Relaxed structures: amorphous Co38Fe25Ta19Ni18

A learned potential made each cell by melting and quenching, and DFT then relaxed it at 0 K.

A cell of the glass, with its volume free (Co39Fe25Ni18Ta19), relaxed in r2SCAN:
101
Lattice="10.7808 0 0 0 10.7808 0 0 0 10.7808" pbc="T T T"
Co 6.483 4.495 0.039
Ta 9.057 4.997 0.229
Ta 4.915 6.613 0.165
Ni 0.959 4.099 0.338
Ta 7.144 10.628 0.317
Ta 2.926 2.178 0.449
Co 9.816 2.704 0.634
Fe 0.764 0.35 0.724
Co 3.486 4.551 0.847
Ta 9.62 9.246 0.831
Fe 2.984 10.325 0.753
Fe 5.215 9.2 0.884
Co 10.765 6.896 1.227
Fe 7.484 2.163 1.39
Co 3.127 7.747 1.441
Co 5.013 0.946 1.633
Co 9.522 0.775 1.801
Ni 6.64 6.124 1.8
Fe 5.218 3.382 2.044
Co 1.904 5.701 2.228
Co 7.4 8.562 2.219
Ni 0.728 2.434 2.303
Fe 10.375 4.577 2.291
Fe 7.659 4.174 2.616
Co 8.849 6.598 2.58
Ta 1.225 9.065 2.565
Fe 2.277 0.819 2.657
Co 4.247 5.718 2.737
Ni 3.818 9.759 2.83
Fe 5.265 7.825 2.925
Ni 2.889 3.417 3.068
Fe 6.034 10.333 3.23
Fe 9.217 2.478 3.412
Ni 9.617 8.68 3.376
Co 8.253 10.699 3.37
Ni 6.585 1.927 3.638
Fe 0.309 6.626 3.733
Fe 10.773 0.266 3.849
Ni 2.836 7.683 3.877
Co 7.068 6.027 4.081
Ta 4.175 1.5 4.173
Co 0.72 3.986 4.209
Co 5.212 4.162 4.389
Fe 9.35 4.967 4.436
Ni 2.366 10.116 4.655
Co 1.599 1.781 4.82
Ta 2.693 5.398 4.806
Co 4.955 6.715 4.944
Ta 7.139 8.512 4.863
Co 4.621 9.225 5.028
Co 7.671 3.556 5.062
Co 0.56 8.512 5.13
Ni 9.143 7.177 5.357
Co 9.343 9.892 5.454
Fe 7.861 1.004 5.57
Co 5.765 0.199 5.788
Ta 10.082 2.331 5.847
Co 3.178 3.172 5.933
Fe 5.659 2.608 6.233
Co 0.596 6.406 6.15
Fe 7.132 5.495 6.4
Ta 2.919 8.082 6.41
Co 3.384 0.617 6.471
Co 0.975 4.066 6.609
Ta 0.816 10.529 6.563
Fe 9.482 4.99 6.75
Ta 4.637 5.152 6.891
Ni 5.708 7.756 6.919
Ni 7.418 9.596 7.076
Co 8.011 2.944 7.284
Fe 9.931 8.481 7.333
Co 1.443 1.943 7.41
Co 9.261 0.51 7.607
Co 2.331 5.691 7.642
Ni 4.605 9.766 7.652
Co 7.989 7.282 7.803
Ta 6.62 0.921 8.247
Ta 3.889 2.364 8.299
Fe 1.287 8.012 8.329
Fe 6.137 3.719 8.47
Co 3.952 7.092 8.499
Fe 0.09 5.638 8.64
Ta 10.096 3.094 8.747
Fe 8.192 5.069 8.756
Co 6.113 6.195 8.787
Co 1.891 3.876 8.945
Ta 2.431 10.576 8.914
Co 10.767 9.994 9.128
Fe 6.022 8.794 9.21
Co 8.427 9.498 9.186
Co 4.12 4.697 9.405
Co 1.031 1.736 9.72
Ni 9.995 7.544 9.708
Ni 7.849 2.705 9.835
Co 4.748 0.174 9.916
Ni 3.582 8.677 9.944
Ni 9.321 0.801 10.095
Ta 2.023 6.328 10.299
Fe 5.498 2.35 10.49
Ta 7.65 7.432 10.658
Ni 1.255 8.737 10.754

A cell of the glass, with its volume free (Co39Fe25Ni18Ta19), relaxed in r2SCAN:
101
Lattice="10.7858 0 0 0 10.7858 0 0 0 10.7858" pbc="T T T"
Fe 3.796 2.6 0.009
Co 7.219 6.627 0
Co 1.846 6.881 0.142
Co 10.243 3.055 0.336
Co 1.349 9.144 0.277
Co 0.595 0.645 0.465
Fe 8.805 4.944 0.508
Co 4.431 6.178 0.461
Ta 6.035 1.587 1.027
Fe 5.772 8.127 1.174
Ta 9.054 1.033 1.252
Ni 0.292 5.084 1.434
Co 4.437 4.116 1.495
Co 7.162 10.139 1.617
Ni 7.891 3.232 1.709
Fe 10.225 9.445 1.732
Ta 1.662 2.621 1.751
Ni 3.128 8.072 1.837
Co 4.608 10.109 1.84
Co 6.706 5.394 2.037
Ni 2.57 5.715 2.084
Ta 8.281 7.551 2.079
Fe 2.018 10.271 2.199
Co 3.861 1.711 2.358
Fe 0.646 7.383 2.451
Fe 10.185 3.176 2.987
Co 5.844 3.208 3.133
Ta 4.668 6.426 3.159
Ni 9.633 5.724 3.308
Fe 0.029 0.705 3.4
Ni 7.917 1.62 3.477
Ni 3.412 3.96 3.519
Fe 8.479 10.096 3.554
Ni 1.137 4.909 3.7
Fe 6.314 8.692 3.651
Ta 5.686 0.456 3.813
Ni 3.952 9.042 3.86
Fe 0.91 9.182 4.134
Co 2.817 0.388 4.181
Ta 8.033 4.114 4.189
Co 7.067 6.527 4.157
Co 2.455 7.263 4.212
Fe 9.471 7.971 4.28
Fe 4.357 2.29 4.741
Ta 1.577 2.646 4.788
Fe 5.534 4.699 5.114
Co 2.97 5.284 5.349
Co 6.65 2.491 5.536
Ni 10.485 4.123 5.532
Ta 0.443 6.617 5.527
Co 4.855 7.351 5.539
Co 9.68 9.875 5.459
Ta 9.409 1.793 5.621
Co 7.387 0.189 5.704
Ni 8.821 6.12 5.718
Fe 0.814 0.256 5.805
Fe 5.186 9.854 5.975
Ta 7.372 8.402 6.052
Ta 2.794 9.291 6.115
Fe 3.059 1.047 6.432
Ni 3.957 3.381 6.701
Ni 8.324 3.966 6.729
Co 6.738 6.022 6.816
Co 5.346 1.244 6.947
Fe 2.519 6.998 6.919
Ni 0.516 8.845 7.007
Co 0.774 2.223 7.152
Fe 4.436 5.634 7.213
Co 10.098 5.361 7.58
Ta 1.795 4.434 7.657
Fe 9.382 7.575 7.75
Ta 9.095 10.317 7.747
Co 7.752 1.682 7.783
Ta 6.244 3.734 7.932
Fe 4.823 8.096 7.889
Ni 6.582 10.133 8.038
Fe 4.089 10.369 8.323
Fe 9.839 3.186 8.435
Ta 1.344 0.191 8.473
Co 3.321 1.96 8.53
Co 0.784 6.916 8.551
Ni 7.134 7.763 8.561
Co 2.328 8.698 8.778
Co 8.125 5.422 8.914
Co 3.159 6.389 9.115
Co 4.064 4.153 9.154
Co 5.612 6.12 9.174
Fe 5.585 1.572 9.256
Co 10.548 9.14 9.358
Co 9.905 1.144 9.467
Co 1.394 2.541 9.75
Co 0.15 4.924 9.763
Co 7.605 0.58 9.981
Ni 7.956 2.897 9.993
Ta 8.154 9.096 10.336
Ni 5.636 10.058 10.319
Co 3.96 8.38 10.365
Co 6.2 4.26 10.679
Fe 2.282 4.585 10.736
Ta 10.14 7.128 10.716
Ta 3.224 0.218 10.761
